Relaxed structures from a DFT study of an ordered monolayer of the amine C12H27N (R-NH2 → RNH2*, R = dodecyl) on bare Mo(110)

They can include metastable forms, forms that only their symmetry keeps from distorting, and reference structures, such as a clean host or a free molecule. Many lattices were held, and may come from another functional. Learned potentials proposed many of the starting structures, and made any amorphous part.

A slab (12 C, 27 H, 12 Mo and 1 N atoms), relaxed in rev-vdW-DF2 with the first 6 atoms held:
52
Lattice="0.9076 5.1342 0 -3.6304 2.5671 0 0 0 42" pbc="T T F"
Mo -1.815 1.284 1
Mo -2.723 3.851 1
Mo 0 3.851 1
Mo 0 0 3.223
Mo -0.908 2.567 3.223
Mo -1.815 5.134 3.223
Mo -2.72 3.858 5.44
Mo -0.91 6.416 5.44
Mo 0.001 3.853 5.461
Mo -3.618 2.566 7.563
Mo -0.906 2.554 7.565
Mo -1.84 5.145 7.727
H -0.716 4.595 10.139
N -1.638 5.046 10.054
H -1.524 6.032 10.322
H -2.787 3.354 10.41
H 0.018 2.309 10.721
C -2.648 4.352 10.872
C -2.319 4.208 12.356
H -1.334 3.714 12.47
H -2.6 7.55 12.546
H -2.22 5.204 12.834
H -0.742 1.327 12.973
C -3.393 3.386 13.072
C -3.104 3.122 14.55
H -2.124 2.614 14.647
H 0.237 3.891 14.675
H -2.995 4.086 15.086
H -0.624 5.361 15.139
C 0.354 4.846 15.227
C 0.639 4.547 16.699
H -0.567 2.752 16.81
H -2.016 6.595 16.786
H -0.149 0.365 17.252
H -1.421 4.224 17.281
C -0.446 3.703 17.367
C -0.164 3.396 18.838
H -1.369 1.603 18.943
H -2.821 5.441 18.924
H -2.227 3.075 19.403
H -0.042 4.347 19.393
C -1.254 2.555 19.5
C -0.992 2.246 20.975
H -1.273 5.576 21.038
H -0.014 1.736 21.079
H -0.898 3.194 21.541
H -2.151 7.033 21.5
C -1.178 6.519 21.609
C -0.923 6.206 23.082
H 0.025 5.658 23.215
H -1.729 5.59 23.511
H -1.763 1.997 23.678

A slab (12 C, 27 H, 12 Mo and 1 N atoms), relaxed in rev-vdW-DF2 with the first 6 atoms held:
52
Lattice="0.9076 5.1342 0 -3.6304 2.5671 0 0 0 42" pbc="T T F"
Mo -1.815 1.284 1
Mo -2.723 3.851 1
Mo 0 3.851 1
Mo 0 0 3.223
Mo -0.908 2.567 3.223
Mo -1.815 5.134 3.223
Mo -1.813 1.289 5.44
Mo -0.004 3.848 5.441
Mo -2.723 3.85 5.462
Mo -1.812 5.137 7.565
Mo -2.717 7.684 7.562
Mo -0.926 2.583 7.727
H -0.045 1.716 10.146
N -0.781 2.431 10.057
H -1.67 1.991 10.328
H 0.423 4.085 10.399
H -1.286 4.35 10.719
C -0.467 3.619 10.87
C -0.211 3.364 12.353
H -3.463 2.523 12.531
H -3.042 5.172 12.463
H -1.11 2.936 12.838
H -0.604 5.403 12.973
C 0.207 4.653 13.065
C 0.566 4.468 14.539
H -2.255 6.284 14.629
H -2.681 3.632 14.664
H -0.722 1.38 15.135
H -0.301 4.039 15.081
C 0.092 0.634 15.218
C -3.155 3.03 16.688
H -2.338 2.287 16.772
H -1.871 4.77 16.798
H 0.528 5.164 17.244
H 0.087 2.512 17.27
C -2.725 4.337 17.356
C -2.34 4.174 18.827
H -1.522 3.433 18.913
H -1.05 5.908 18.933
H -3.194 3.742 19.383
H -2.724 6.23 19.387
C -1.911 5.484 19.488
H -1.115 1.912 21.022
C -1.536 5.343 20.964
H -0.737 4.583 21.072
H -2.778 2.282 21.475
H -2.403 4.95 21.532
C -1.981 1.524 21.592
C -1.609 1.392 23.068
H -0.801 0.655 23.21
H -1.265 2.351 23.487
H -1.564 6.189 23.666

A slab (12 C, 27 H, 12 Mo and 1 N atoms), relaxed in rev-vdW-DF2 with the first 6 atoms held:
52
Lattice="0.9076 5.1342 0 -3.6304 2.5671 0 0 0 42" pbc="T T F"
Mo -1.815 1.284 1
Mo -2.723 3.851 1
Mo 0 3.851 1
Mo 0 0 3.223
Mo -0.908 2.567 3.223
Mo -1.815 5.134 3.223
Mo -1.812 1.29 5.443
Mo -0.002 3.849 5.443
Mo -2.723 3.852 5.459
Mo -3.617 2.558 7.568
Mo -1.79 5.144 7.563
Mo -0.93 2.601 7.725
N -0.617 2.45 10.029
H -0.011 1.62 10.058
H -0.016 3.263 10.212
H -2.625 2.008 10.454
C -1.722 2.338 11.008
H -1.932 3.349 11.404
H -0.314 5.497 11.67
C -1.42 1.351 12.131
H -2.594 6.126 12.603
H -0.488 1.644 12.653
C -1.653 6.356 13.141
H -2.729 2.197 13.638
H -1.263 4.302 13.694
C -1.398 5.28 14.197
H 0.156 2.402 14.734
H -0.437 5.487 14.708
C -2.509 5.164 15.241
H -2.128 3.098 15.768
H -2.634 6.137 15.754
C -2.253 4.072 16.281
H -0.695 1.19 16.824
H -1.287 4.267 16.787
C -3.359 3.955 17.329
H 0.145 2.364 17.839
H -2.062 7.027 17.866
C -3.1 2.869 18.373
H -2.136 3.072 18.88
H -0.632 5.102 18.91
C 0.328 5.321 19.419
H -0.721 1.169 19.911
H -2.874 5.843 19.989
C 0.592 4.254 20.482
H -1.482 3.895 20.97
H -2.093 7.053 21.01
C -0.539 4.122 21.503
H -0.702 5.1 21.993
H -0.128 2.063 22.105
C -0.279 3.054 22.564
H -3.004 5.854 23.149
H -1.121 2.973 23.27

A slab (24 C, 54 H, 28 Mo and 2 N atoms), relaxed in rev-vdW-DF2 with the first 14 atoms held:
108
Lattice="-9.076 2.5671 0 -0.9076 -5.1342 0 0 0 42" pbc="T T F"
Mo -2.723 -3.851 1
Mo -9.076 -1.284 1
Mo -6.353 -1.284 1
Mo -3.63 -1.284 1
Mo -0.908 -1.284 1
Mo -7.261 1.283 1
Mo -4.538 1.284 1
Mo -7.261 -2.567 3.223
Mo -4.538 -2.567 3.223
Mo -1.815 -2.567 3.223
Mo -8.168 0 3.223
Mo -5.446 0 3.223
Mo -2.723 0 3.223
Mo 0 0 3.223
Mo -2.724 -3.852 5.449
Mo -3.63 -1.278 5.449
Mo -7.258 1.285 5.441
Mo -9.065 -1.283 5.457
Mo -6.351 -1.294 5.45
Mo -0.925 -1.276 5.456
Mo -4.536 1.283 5.467
Mo -0.91 -5.113 7.565
Mo -4.532 -2.56 7.582
Mo -1.805 -2.568 7.593
Mo -8.176 0.031 7.562
Mo -5.443 0.017 7.58
Mo -7.231 -2.578 7.707
Mo -2.732 -0.02 7.738
H -2.678 -4.386 10.04
N -7.397 -2.132 9.964
H -6.651 -1.419 9.977
H -8.29 -1.631 10.09
N -2.55 0.072 10.065
H -3.384 0.599 10.352
H -1.597 -1.745 10.521
H -7.997 0.776 10.565
H -4.009 -2.24 10.71
H -5.556 1.261 10.653
C -7.191 -3.13 11.033
C -2.26 -1.016 11.029
C -7.565 1.3 11.442
C -3.513 -1.711 11.55
H -8.319 2.05 11.751
H -6.749 -2.642 11.921
H -4.238 -0.954 11.909
H -1.698 -0.604 11.893
H -2.443 -3.422 12.345
H -9.005 -0.961 12.341
H -6.547 -0.416 12.27
H -4.882 -3.991 12.535
C -7.29 0.34 12.596
C -3.174 -2.669 12.698
C -8.524 -0.367 13.143
C -4.381 -3.38 13.308
H -9.275 0.387 13.448
H -6.804 0.895 13.421
H -2.654 -2.101 13.496
H -5.129 -2.626 13.625
H -7.418 -1.996 14.038
H -8.947 2.505 14.123
H -2.359 0.126 14.201
C -8.193 -1.261 14.335
H -4.793 -0.502 14.292
C -3.127 0.864 14.502
C -9.394 -2.003 14.911
H -7.729 -0.646 15.13
C -4.335 0.126 15.08
H -1.095 -3.839 15.208
H -3.566 -3.656 15.296
H -5.113 0.862 15.367
H -7.339 1.538 15.818
H -0.69 -1.703 15.921
H -3.212 -1.473 16.01
H -5.638 -2.142 16.074
C -8.125 2.261 16.113
C -3.998 -0.745 16.29
C -0.237 -1.062 16.702
H -8.577 -2.239 16.897
C -5.202 -1.494 16.859
H -1.024 -0.339 16.991
H -5.995 -0.766 17.122
H -3.552 -0.113 17.084
H -8.152 -0.069 17.623
H -1.497 -3.326 17.752
H -4.072 -3.063 17.831
C -8.94 0.653 17.914
H -5.577 1.372 17.906
C -4.865 -2.335 18.09
C -1.045 -2.668 18.521
C -6.067 -3.079 18.671
H -8.484 1.3 18.686
H -1.837 -1.947 18.802
H -6.871 -2.352 18.897
H -4.431 -1.681 18.87
H -8.953 -1.657 19.46
H -1.419 0.224 19.601
C -0.667 -3.503 19.744
H -4.028 0.536 19.711
H -6.466 -0.174 19.789
C -4.83 1.263 19.937
C -1.855 -4.25 20.348
H -9.289 -0.276 20.508
C -6.039 0.533 20.52
H -2.626 -3.546 20.699
H -5.317 -3.182 20.693
H -6.836 1.245 20.794
H -1.554 -4.875 21.204
H -5.773 -0.037 21.424

A slab (24 C, 54 H, 28 Mo and 2 N atoms), relaxed in rev-vdW-DF2 with the first 14 atoms held:
108
Lattice="4.538 10.2683 0 -3.6304 2.5671 0 0 0 42" pbc="T T F"
Mo -1.815 1.284 1
Mo -2.723 3.851 1
Mo 0 3.851 1
Mo -0.908 6.418 1
Mo 1.815 6.418 1
Mo 0.908 8.985 1
Mo 3.63 8.985 1
Mo 0 0 3.223
Mo -0.908 2.567 3.223
Mo -1.815 5.134 3.223
Mo 0.908 5.134 3.223
Mo 0 7.701 3.223
Mo 2.723 7.701 3.223
Mo 1.815 10.268 3.223
Mo 0.002 3.85 5.445
Mo -1.812 1.285 5.451
Mo -2.724 3.841 5.464
Mo -0.909 6.415 5.455
Mo 1.812 6.417 5.457
Mo 0.906 8.991 5.47
Mo 3.627 8.979 5.452
Mo -1.803 5.148 7.564
Mo 0.912 5.133 7.616
Mo -0.014 7.677 7.568
Mo 4.51 10.245 7.566
Mo 1.813 10.271 7.581
Mo -0.89 2.575 7.725
Mo 2.713 7.691 7.772
N -1.095 2.602 10.02
H -1.947 2.023 10.055
H 2.375 6.454 10.055
N 2.629 7.452 10.09
H -1.585 4.652 10.152
H -0.327 2.017 10.372
H 1.785 7.954 10.392
H 1.063 10.257 10.417
H 0.843 4.387 10.675
C -1.234 3.84 10.825
H 3.584 9.834 11.015
C 0.13 10.26 11.018
C 0.078 4.25 11.471
H -2 3.697 11.609
H -0.265 6.378 11.611
C 3.623 9.013 11.762
H 0.2 9.432 11.752
H 0.438 3.428 12.123
H 2.096 11.842 12.207
C -0.076 5.527 12.296
H 2.656 9.03 12.303
H 2.039 5.918 12.557
C 1.133 11.809 12.753
H -0.103 1.111 12.921
H -0.975 5.444 12.938
C 1.132 5.821 13.183
H 0.798 7.95 13.39
H 1.214 10.938 13.432
C 0.067 0.243 13.59
H 1.318 4.949 13.842
H -1.445 3.165 13.864
C 0.962 7.071 14.044
H 3.691 10.433 14.209
H 3.069 7.438 14.364
C -2.358 3.091 14.487
H 0.039 6.975 14.649
H 0.958 2.659 14.663
C 2.147 7.341 14.968
H -2.191 2.224 15.156
H 1.798 9.466 15.18
C -2.499 4.358 15.33
H -0.38 4.726 15.581
H 2.31 6.461 15.622
C 1.973 8.588 15.834
H 0.225 1.714 15.962
H 0.454 11.528 16.137
C -1.284 4.631 16.215
H -1.595 6.762 16.441
H 1.056 8.486 16.446
C 3.165 8.869 16.747
H -1.101 3.752 16.864
H 2.842 10.999 16.934
C -1.429 5.878 17.088
H 0.687 6.237 17.37
H 3.333 7.996 17.408
C 2.993 10.126 17.6
H 1.29 3.219 17.708
H -3.064 2.761 17.942
C -0.223 6.131 17.992
H 2.065 10.041 18.195
H -0.567 8.252 18.25
C 4.171 10.4 18.534
H -0.049 5.241 18.628
H -0.671 2.265 18.672
C -0.375 7.364 18.884
H 1.741 7.718 19.127
H 0.674 12.106 19.218
C -0.53 1.409 19.359
H -1.274 7.248 19.519
H -2.036 4.332 19.724
C 0.844 7.628 19.767
H -1.461 1.343 19.951
H 0.537 9.776 20.016
C 0.65 1.687 20.289
H 1.022 6.748 20.412
C 0.709 8.879 20.636
H 0.513 2.628 20.845
H -2.857 3.445 21.026
H 1.617 9.055 21.234
H -0.141 8.793 21.332

A slab (24 C, 54 H, 28 Mo and 2 N atoms), relaxed in rev-vdW-DF2 with the first 14 atoms held:
108
Lattice="0 7.7012 0 -6.3532 2.5671 0 0 0 42" pbc="T T F"
Mo -1.815 1.284 1
Mo -5.446 3.851 1
Mo -2.723 3.851 1
Mo 0 3.851 1
Mo -3.63 6.418 1
Mo -0.908 6.418 1
Mo -4.538 8.985 1
Mo 0 0 3.223
Mo -3.63 2.567 3.223
Mo -0.908 2.567 3.223
Mo -4.538 5.134 3.223
Mo -1.815 5.134 3.223
Mo -5.446 7.701 3.223
Mo -2.723 7.701 3.223
Mo -2.707 3.84 5.45
Mo -0.003 3.842 5.44
Mo -5.46 3.865 5.448
Mo -3.63 6.421 5.449
Mo -1.814 1.273 5.452
Mo -0.921 6.436 5.457
Mo -4.529 8.969 5.451
Mo -3.652 2.568 7.537
Mo -5.459 7.713 7.549
Mo -0.014 0.011 7.598
Mo -4.542 5.12 7.589
Mo -1.834 5.162 7.552
Mo -0.856 2.563 7.706
Mo -2.7 7.68 7.759
N -1.283 2.842 9.939
H -2.02 3.565 9.907
H -3.726 6.719 10.021
H -1.757 1.949 10.121
H -4.103 8.321 10.071
N -3.316 7.657 10.154
H -4.924 4.56 10.373
H -6.152 6.652 10.73
C -0.304 3.139 11.005
H -0.875 6.711 10.994
H -6.164 3.606 11.16
C -5.649 4.585 11.213
C -2.704 7.748 11.502
H -2.248 1.044 11.632
H -2.14 5.674 11.667
C -1.664 6.67 11.771
H -0.845 3.317 11.955
H -3.176 3.537 12.088
H -3.495 7.686 12.278
C -4.932 4.719 12.554
H -4.385 5.681 12.597
H -4.51 2.611 12.783
H -5.62 8.25 12.826
C -3.969 3.574 12.861
C -1.074 6.824 13.177
H -0.575 7.809 13.259
H -5.683 4.774 13.368
H -0.6 4.742 13.5
C -0.091 5.722 13.567
H -1.577 2.501 13.893
H -1.897 6.848 13.92
C -3.344 3.703 14.25
H -2.801 4.665 14.321
H -2.943 1.596 14.547
C -2.404 2.56 14.627
H -4.086 7.264 14.646
H -4.154 3.767 15.003
C -5.868 8.449 14.974
H -5.339 9.418 15.056
H -5.455 6.345 15.272
C -4.924 7.312 15.369
H -0.029 1.543 15.707
H -0.347 5.934 15.705
C -1.826 2.706 16.034
H -1.302 3.678 16.118
H -1.393 0.605 16.32
C -0.873 1.577 16.425
H -2.573 6.266 16.452
H -2.656 2.753 16.766
C -4.363 7.439 16.785
H -3.835 8.406 16.89
H -3.946 5.33 17.044
C -3.42 6.297 17.166
H -4.871 3.13 17.543
H -5.202 7.477 17.508
C -0.327 1.713 17.846
H -6.167 5.255 17.951
H -6.238 9.881 18.126
C -5.728 3.155 18.246
H -1.077 5.243 18.305
H -1.174 1.745 18.559
C -2.883 6.404 18.593
H -2.352 7.368 18.717
H -2.47 4.292 18.824
C -1.953 5.257 18.985
H -3.734 6.439 19.3
H -3.383 2.115 19.385
C -5.204 3.281 19.678
H -4.695 4.255 19.795
H -4.753 8.871 20.003
C -4.252 2.15 20.064
H -6.017 6.71 20.169
H -6.061 3.303 20.377
C -1.471 5.338 20.433
H -0.951 6.302 20.589
H -1.068 3.215 20.733
C -0.55 4.183 20.824
H -3.87 2.269 21.09
H -2.349 5.356 21.105
H -0.194 4.278 21.862

A slab (12 C, 27 H, 16 Mo and 1 N atoms), relaxed in rev-vdW-DF2 with the first 8 atoms held:
56
Lattice="-5.4456 0 0 -0.9076 -5.1342 0 0 0 42" pbc="T T F"
Mo -5.446 -3.851 1
Mo -2.723 -3.851 1
Mo -3.63 -1.284 1
Mo -0.908 -1.284 1
Mo -4.538 -2.567 3.223
Mo -1.815 -2.567 3.223
Mo -2.723 0 3.223
Mo 0 0 3.223
Mo -5.446 -3.847 5.449
Mo -2.744 -3.846 5.461
Mo -3.624 -1.29 5.451
Mo -0.887 -1.292 5.464
Mo -3.622 -5.13 7.603
Mo -0.916 -5.126 7.566
Mo -1.828 -2.555 7.578
Mo -4.514 -2.592 7.738
N -4.704 -2.29 10.025
H -5.418 -1.543 10.012
H -3.809 -1.842 10.261
H -3.814 -4.933 10.369
H -5.981 -3.813 10.682
C -5.066 -3.304 11.042
C -3.96 -4.318 11.285
H -2.995 -3.799 11.44
H -2.235 -1.816 11.899
H -5.31 -2.798 11.997
H -4.355 -0.543 12.358
C -3.364 -0.062 12.495
C -2.317 -1.139 12.772
H -1.32 -0.666 12.874
H -4.376 -4.557 13.394
H -1.621 -3.778 13.483
H -3.646 -2.378 13.945
C -2.63 -1.945 14.034
C -1.632 -3.063 14.327
H -0.608 -2.639 14.375
H -2.673 -1.257 14.9
H -5.521 -0.545 15.069
H -2.956 -4.213 15.595
C -1.923 -3.811 15.626
C -0.944 -4.951 15.901
H -5.355 -4.551 15.901
H -1.905 -3.097 16.472
H -4.828 -2.424 16.678
H -1.329 -0.931 17.232
C -0.294 -0.537 17.224
C -4.761 -1.678 17.494
H -3.724 -1.288 17.459
H -1.151 -4.942 18.055
H -4.052 -4.267 18.301
C -4.99 -2.371 18.838
H -0.58 -2.759 18.872
C -4.002 -3.506 19.098
H -2.967 -3.127 19.127
H -4.921 -1.621 19.648
H -4.2 -4.01 20.057

A slab (12 C, 27 H, 16 Mo and 1 N atoms), relaxed in rev-vdW-DF2 with the first 8 atoms held:
56
Lattice="5.4456 0 0 -1.8152 5.1342 0 0 0 42" pbc="T T F"
Mo 0.908 1.284 1
Mo 3.63 1.284 1
Mo 0 3.851 1
Mo 2.723 3.851 1
Mo 0 0 3.223
Mo 2.723 0 3.223
Mo -0.908 2.567 3.223
Mo 1.815 2.567 3.223
Mo 2.717 3.845 5.442
Mo 0.913 1.292 5.453
Mo 3.653 1.27 5.469
Mo -0.02 3.867 5.471
Mo 2.74 0.01 7.572
Mo -0.907 2.595 7.568
Mo 1.82 2.58 7.603
Mo 3.63 5.132 7.759
N 0.079 0.186 10.056
H 0.289 1.194 10.097
H -0.869 4.827 10.308
H 3.472 0.057 10.468
H 2.575 2.865 10.5
C 2.61 4.968 10.987
C 2.656 3.506 11.404
H 4.475 0.475 11.888
H 0.567 3.282 11.904
H 3.645 3.284 11.856
H 1.599 1.018 12.223
C 1.551 3.179 12.406
C 1.661 1.783 13.021
H 1.556 3.93 13.221
H 2.665 1.661 13.474
H -0.409 1.707 13.646
H -1.29 4.499 13.817
C 0.592 1.513 14.08
C 0.631 0.094 14.644
H 0.703 2.242 14.906
H -0.187 5.036 15.088
H 4.001 0.016 15.246
H 3.119 2.816 15.455
C 3.183 4.967 15.695
C 3.224 3.553 16.274
H 5.097 0.57 16.515
H 4.223 3.368 16.716
H 1.151 3.478 16.885
H 2.109 1.146 17.094
C 2.149 3.297 17.331
C 2.196 1.886 17.914
H 2.252 4.038 18.147
H 3.189 1.712 18.373
H 0.117 1.794 18.496
H -0.742 4.582 18.721
C 1.109 1.617 18.955
C 1.167 0.199 19.522
H 1.198 2.352 19.775
H 2.129 0.017 20.031
H 0.363 0.017 20.252

A slab (12 C, 27 H, 16 Mo and 1 N atoms), relaxed in rev-vdW-DF2 with the first 8 atoms held:
56
Lattice="3.6304 5.1342 0 -3.6304 2.5671 0 0 0 42" pbc="T T F"
Mo -1.815 1.284 1
Mo 0.908 1.284 1
Mo 0 3.851 1
Mo 2.723 3.851 1
Mo 0 0 3.223
Mo -0.908 2.567 3.223
Mo 1.815 2.567 3.223
Mo 0.908 5.134 3.223
Mo 1.815 6.416 5.447
Mo -2.721 3.852 5.464
Mo 0.001 3.852 5.452
Mo 2.724 3.851 5.455
Mo 1.831 2.602 7.559
Mo 0.907 5.139 7.617
Mo 3.625 5.132 7.566
Mo -0.905 2.556 7.745
N -0.921 2.756 10.047
H -0.694 3.76 10.071
H -3.006 2.607 10.28
H -0.086 2.261 10.383
H 1.589 5.457 10.563
C -2.097 2.451 10.898
C 1.551 6.16 11.423
H -0.581 5.922 11.677
H -2.138 3.156 11.753
H -1.152 0.86 12.007
H 0.438 3.707 12.275
C 0.335 5.871 12.301
C 0.4 4.525 13.022
H 0.232 6.674 13.06
H -1.726 4.43 13.425
H 1.349 4.457 13.587
H -0.749 2.136 13.866
C -0.774 4.297 13.974
C -0.763 2.925 14.645
H -0.769 5.086 14.752
H -2.893 2.798 15.002
H 0.179 2.803 15.213
H 1.714 5.664 15.5
C -1.952 2.692 15.576
H -1.976 3.491 16.343
C 1.7 6.464 16.267
H -0.427 6.344 16.645
H -0.984 1.221 16.83
H 0.586 4.077 17.141
C 0.519 6.239 17.21
C 0.544 4.878 17.907
H 0.504 7.04 17.975
H -1.587 4.746 18.232
H 1.477 4.784 18.494
H -0.612 2.455 18.748
C -0.658 4.636 18.82
C -0.639 3.265 19.496
H -0.693 5.429 19.59
H -1.531 3.111 20.124
H 0.248 3.151 20.14
